Relaxed surfaces of TiNb3S6 (Pmma)

Miller indices refer to the conventional cell with roughly a = 12.5 Å, b = 9.9 Å, c = 5.8 Å. A slab's termination, or an adsorbate's site, needn't be the most stable one. Unless it was free, the lattice is the bulk crystal's, which may come from another functional.

A (100) slab (24 Nb, 48 S and 8 Ti atoms, net moment 9.6 μB), relaxed in r2SCAN+rVV10:
80
Lattice="9.9528 0 0 0 11.5485 0 0 0 27.2555" pbc="T T F"
Ti 3.296 0.04 7.564
Ti 6.656 5.814 7.564
S 3.3 3.872 8.938
S 6.652 9.646 8.938
S 1.637 0.977 8.986
S 4.975 1 8.966
S 8.314 0.968 8.982
S 6.652 3.867 8.958
S 9.952 3.852 8.961
S 1.638 6.742 8.983
S 4.978 6.774 8.966
S 8.316 6.751 8.986
S 0.001 9.626 8.961
S 3.3 9.641 8.958
Nb 1.658 2.929 10.545
Nb 4.951 2.967 10.527
Nb 3.302 5.768 10.507
Nb 5.001 8.741 10.527
Nb 8.294 8.703 10.545
Nb 6.65 11.543 10.507
Nb 3.317 0.009 10.568
Nb 8.316 2.9 10.551
Nb 0.012 5.722 10.555
Nb 6.636 5.784 10.568
Nb 1.637 8.674 10.551
Nb 9.94 11.497 10.555
S 1.64 0.973 12.129
S 4.99 1.033 12.119
S 8.298 0.956 12.124
S 0.002 3.843 12.122
S 3.31 3.87 12.131
S 6.64 3.853 12.13
S 1.655 6.73 12.124
S 8.313 6.748 12.129
S 4.962 6.807 12.119
S 3.312 9.627 12.13
S 6.642 9.645 12.131
S 9.951 9.617 12.122
Ti 6.65 0.002 13.63
Ti 3.303 5.777 13.63
Ti 6.65 5.772 13.626
Ti 3.303 11.546 13.626
S 0.002 1.932 15.134
S 3.31 1.904 15.125
S 6.64 1.922 15.126
S 4.99 4.741 15.137
S 1.64 4.801 15.127
S 8.298 4.818 15.131
S 3.312 7.696 15.126
S 6.642 7.678 15.125
S 9.951 7.706 15.134
S 4.962 10.516 15.137
S 1.655 10.592 15.131
S 8.313 10.575 15.127
Nb 3.302 0.006 16.748
Nb 0.012 0.052 16.701
Nb 1.658 2.845 16.711
Nb 4.951 2.807 16.729
Nb 8.316 2.874 16.705
Nb 3.317 5.765 16.688
Nb 6.65 5.78 16.749
Nb 9.94 5.826 16.701
Nb 1.637 8.649 16.705
Nb 5.001 8.582 16.729
Nb 8.294 8.62 16.711
Nb 6.636 11.539 16.688
S 3.3 1.902 18.318
S 6.652 1.907 18.298
S 9.952 1.922 18.295
S 1.637 4.797 18.27
S 4.975 4.774 18.29
S 8.314 4.806 18.273
S 0.001 7.697 18.295
S 3.3 7.682 18.298
S 6.652 7.677 18.318
S 4.978 10.549 18.289
S 1.638 10.58 18.273
S 8.316 10.572 18.27
Ti 3.296 5.735 19.691
Ti 6.656 11.509 19.691

A (100) slab (12 Nb, 24 S and 4 Ti atoms, net moment 6.6 μB), relaxed in r2SCAN+rVV10 with the first 20 atoms held:
40
Lattice="5.7743 0 0 0 9.9528 0 0 0 25.7347" pbc="T T F"
Nb 5.701 0 10.509
Nb 2.906 1.637 10.507
Nb 5.764 3.311 10.509
Nb 2.975 4.976 10.509
Nb 5.764 6.642 10.509
Nb 2.906 8.315 10.51
S 3.836 0.003 12.095
S 0.957 1.644 12.08
S 3.858 3.295 12.097
S 1.019 4.983 12.087
S 3.856 6.648 12.107
S 0.95 8.31 12.085
Ti 0 3.293 13.628
Ti 0 6.654 13.628
S 1.918 6.648 15.149
S 1.938 0.003 15.161
S 4.817 1.644 15.175
S 1.916 3.295 15.159
S 4.755 4.983 15.169
S 4.824 8.31 15.17
Ti 5.736 3.533 7.462
Ti 0.034 6.461 7.455
S 0.943 1.672 8.891
S 3.847 3.293 8.913
S 3.857 6.643 8.907
S 0.951 8.297 8.902
S 3.834 9.95 8.918
S 1.064 4.97 8.985
Nb 0.063 0 16.747
Nb 2.873 1.652 16.742
Nb 2.869 8.294 16.734
Nb 5.773 3.324 16.773
Nb 2.819 4.976 16.753
Nb 5.774 6.63 16.769
S 4.808 1.645 18.287
S 1.912 3.307 18.307
S 4.777 4.978 18.3
S 1.914 6.644 18.305
S 4.805 8.304 18.282
S 1.941 9.948 18.306

A (001) slab (24 Nb, 48 S and 8 Ti atoms, net moment 11 μB), relaxed in r2SCAN+rVV10:
80
Lattice="9.9528 0 0 0 12.4755 0 0 0 26.2902" pbc="T T F"
Nb 1.623 9.357 7.599
Nb 4.977 9.356 7.615
Nb 8.331 9.357 7.599
S 0.001 7.687 8.251
S 3.307 7.705 8.278
S 6.646 7.704 8.278
S 0 11.027 8.252
S 3.308 11.009 8.278
S 6.646 11.009 8.278
S 4.977 1.532 9.249
S 4.977 4.705 9.248
S 1.66 1.568 9.316
S 8.294 1.568 9.316
S 1.659 4.67 9.317
S 8.294 4.67 9.316
Nb 0 9.357 10.13
Ti 3.231 0.059 10.222
Ti 6.722 0.059 10.223
Ti 3.231 6.179 10.223
Ti 6.722 6.179 10.222
Nb 3.302 9.357 10.183
Nb 6.651 9.357 10.183
Nb 3.314 3.119 10.313
Nb 6.639 3.119 10.313
Nb 0 3.119 10.376
S 1.642 7.792 11.194
S 4.977 7.772 11.233
S 8.312 7.792 11.194
S 1.642 10.921 11.194
S 4.976 10.941 11.233
S 8.312 10.921 11.194
S 0 1.54 12.218
S 3.306 1.52 12.205
S 6.647 1.52 12.205
S 0 4.698 12.218
S 3.306 4.717 12.205
S 6.647 4.717 12.205
Nb 1.652 3.119 13.138
Nb 4.977 3.119 13.078
Nb 8.301 3.119 13.138
Nb 1.652 9.357 13.152
Nb 4.977 9.357 13.212
Nb 8.301 9.357 13.152
S 0 7.778 14.073
S 3.306 7.758 14.085
S 6.647 7.758 14.085
S 0 10.935 14.073
S 3.306 10.955 14.085
S 6.647 10.955 14.085
S 4.976 1.535 15.057
S 1.642 1.555 15.097
S 8.312 1.555 15.097
S 1.642 4.683 15.096
S 4.977 4.703 15.057
S 8.312 4.683 15.097
Nb 0 9.357 15.914
Nb 3.314 9.357 15.978
Nb 6.639 9.357 15.978
Nb 3.302 3.119 16.107
Nb 6.651 3.119 16.107
Ti 3.231 6.297 16.068
Ti 6.722 6.297 16.068
Ti 3.231 12.416 16.068
Ti 6.722 12.417 16.067
Nb 0 3.119 16.16
S 1.659 7.805 16.974
S 4.977 7.77 17.042
S 8.294 7.806 16.974
S 1.66 10.907 16.974
S 4.977 10.943 17.041
S 8.294 10.908 16.974
S 0 1.449 18.039
S 3.308 1.467 18.012
S 6.646 1.467 18.012
S 0.001 4.789 18.039
S 3.307 4.771 18.012
S 6.646 4.771 18.012
Nb 1.623 3.118 18.691
Nb 4.977 3.119 18.675
Nb 8.331 3.119 18.691

A (210) slab (24 Nb, 48 S and 8 Ti atoms, net moment 6.3 μB), relaxed in r2SCAN+rVV10 with the first 30 atoms held:
80
Lattice="5.7743 0 0 0.0001 23.4919 0 0 0 25.3823" pbc="T T F"
S 1.917 8.605 10.903
S 3.856 20.363 10.9
S 4.817 2.741 10.957
S 0.95 14.486 10.962
Ti 0 0.523 11.393
Nb 2.868 6.356 11.37
Ti 0 12.264 11.39
Nb 2.906 18.103 11.367
S 1.938 4.124 11.841
S 4.755 10.029 11.808
S 3.836 15.876 11.844
S 1.02 21.764 11.801
Nb 0.01 7.775 12.257
Nb 5.764 19.52 12.257
S 4.824 5.524 12.707
S 1.918 11.451 12.675
S 0.957 17.274 12.704
S 3.858 23.199 12.689
Nb 2.799 9.186 13.142
Nb 2.975 20.932 13.142
S 0.957 1.098 13.58
S 1.918 6.92 13.608
S 4.824 12.847 13.576
S 3.858 18.664 13.595
Nb 0.01 10.597 14.026
Nb 5.764 22.342 14.026
S 3.836 2.496 14.439
S 1.938 14.247 14.442
S 4.755 8.342 14.475
S 1.02 20.099 14.482
S 2.012 2.449 7.38
S 3.759 14.196 7.383
S 4.107 9.961 7.809
S 1.665 21.708 7.802
S 4.854 4.232 8.264
S 0.919 15.975 8.266
Nb 2.503 0.309 8.376
Nb 3.27 12.055 8.379
Nb 0.119 2.114 8.917
Nb 5.653 13.86 8.919
S 1.966 5.735 9.13
S 3.808 17.479 9.129
S 1.035 11.648 9.195
S 4.737 23.395 9.198
Nb 2.9 3.499 9.626
Ti 5.579 9.586 9.624
Nb 2.872 15.244 9.631
Ti 0.195 21.334 9.619
S 4.84 7.202 10.022
S 0.933 18.948 10.02
S 1.984 1.321 10.405
S 3.787 13.067 10.409
Nb 0.071 4.938 10.468
Nb 5.703 16.685 10.468
Nb 2.9 0.278 14.941
Nb 2.876 12.027 14.934
Ti 5.744 6.153 15.006
Ti 0.031 17.903 15.004
S 0.98 3.899 15.169
S 4.796 15.648 15.17
S 1.929 9.78 15.386
S 3.846 21.523 15.387
Nb 5.721 1.694 15.799
Nb 0.054 13.441 15.798
S 3.726 5.35 16.32
S 4.835 11.162 16.287
S 2.049 17.098 16.32
S 0.939 22.908 16.29
Nb 2.903 3.067 16.533
Ti 0.054 8.884 16.535
Nb 2.873 14.815 16.535
Ti 5.72 20.631 16.54
S 3.845 0.899 17.166
Nb 5.73 4.486 17.229
S 1.933 12.644 17.163
Nb 0.047 16.233 17.228
S 0.743 6.815 17.314
S 5.031 18.56 17.314
S 1.008 2.453 18.018
S 4.77 14.2 18.018

A (201) slab (36 Nb, 72 S and 12 Ti atoms, net moment 6.7 μB), relaxed in r2SCAN+rVV10:
120
Lattice="9.9528 0 0 0 17.0003 0 0 0 27.4774" pbc="T T F"
S 1.688 15.864 7.599
S 4.976 15.901 7.636
S 8.264 15.864 7.598
S 0 11.743 7.735
S 3.316 11.652 7.722
S 6.635 11.652 7.726
Nb 3.294 14.047 7.683
Nb 6.658 14.047 7.683
Nb -0.001 14.124 7.84
S 1.735 5.931 8.643
S 8.219 5.933 8.651
S 4.976 6.186 8.915
S 0 2.145 8.989
S 3.304 2.054 8.992
S 6.648 2.055 8.993
Ti 3.321 16.521 9.334
Ti 6.633 16.521 9.333
Nb 1.692 12.11 9.546
Nb 4.971 12.121 9.504
Nb 8.264 12.112 9.547
Nb 1.639 3.83 9.666
Nb 4.975 3.766 9.653
Nb 8.316 3.829 9.668
Ti 3.138 7.549 9.659
Ti 6.812 7.554 9.657
S 4.975 9.528 9.817
S 1.666 9.583 9.838
S 8.285 9.586 9.836
S 3.321 13.96 10.042
S 6.628 13.959 10.041
S 0.002 13.904 10.117
S 1.646 16.926 11.123
S 8.307 16.927 11.123
S 4.978 16.877 11.162
S 3.328 4.249 11.359
S 0.002 4.259 11.407
S 6.622 4.251 11.358
Nb 3.304 1.749 11.503
Nb 0.001 1.769 11.506
Nb 6.65 1.751 11.503
Nb 3.317 10.046 11.661
Nb 6.636 10.049 11.663
Nb 9.951 10.023 11.692
S 0.002 7.605 12.043
S 6.654 7.604 12.048
S 1.649 11.853 12.028
S 4.968 11.896 11.977
S 8.303 11.856 12.026
S 3.3 7.604 12.051
S 4.978 2.108 13.338
S 1.65 2.171 13.314
S 8.304 2.173 13.314
S 3.301 14.864 13.313
S 6.661 14.869 13.316
S 9.952 14.903 13.323
Ti 3.351 3.923 13.739
Ti 6.605 3.923 13.739
Ti 3.298 12.423 13.739
Ti 6.655 12.423 13.739
Nb 4.979 16.638 13.702
Nb 1.638 16.702 13.658
Nb 8.315 16.703 13.66
Nb 1.638 8.143 13.819
Nb 8.315 8.142 13.818
Nb 4.979 8.207 13.775
S 4.978 5.738 14.139
S 1.65 5.675 14.164
S 8.304 5.672 14.164
S 9.952 9.943 14.155
S 3.301 9.982 14.164
S 6.661 9.977 14.161
S 0.002 0.241 15.434
S 3.3 0.241 15.426
S 6.654 0.241 15.429
S 1.649 12.992 15.449
S 4.968 12.949 15.5
S 8.303 12.989 15.452
Nb 3.317 14.799 15.816
Nb 6.636 14.796 15.814
Nb 9.951 14.823 15.786
Nb 0.001 6.076 15.972
Nb 3.304 6.096 15.975
Nb 6.65 6.095 15.975
S 0.002 3.586 16.071
S 3.328 3.596 16.118
S 6.622 3.594 16.119
S 4.978 7.968 16.316
S 1.646 7.919 16.354
S 8.307 7.919 16.354
S 0.002 10.941 17.361
S 3.321 10.886 17.435
S 6.628 10.887 17.436
S 1.666 15.262 17.64
S 8.285 15.26 17.641
S 4.975 15.317 17.66
Ti 3.138 0.296 17.818
Ti 6.812 0.291 17.821
Nb 1.639 4.015 17.812
Nb 8.316 4.017 17.809
Nb 4.975 4.079 17.824
Nb 1.692 12.736 17.932
Nb 8.264 12.734 17.93
Nb 4.971 12.724 17.973
Ti 3.321 8.325 18.144
Ti 6.633 8.325 18.144
S 0 5.701 18.488
S 3.304 5.791 18.485
S 6.648 5.79 18.484
S 4.976 1.659 18.562
S 1.735 1.914 18.834
S 8.219 1.913 18.826
Nb -0.001 10.721 19.638
S 0 13.103 19.743
S 4.976 8.945 19.841
Nb 3.294 10.798 19.794
Nb 6.658 10.799 19.794
S 3.316 13.193 19.756
S 6.635 13.193 19.752
S 1.688 8.982 19.878
S 8.264 8.982 19.879
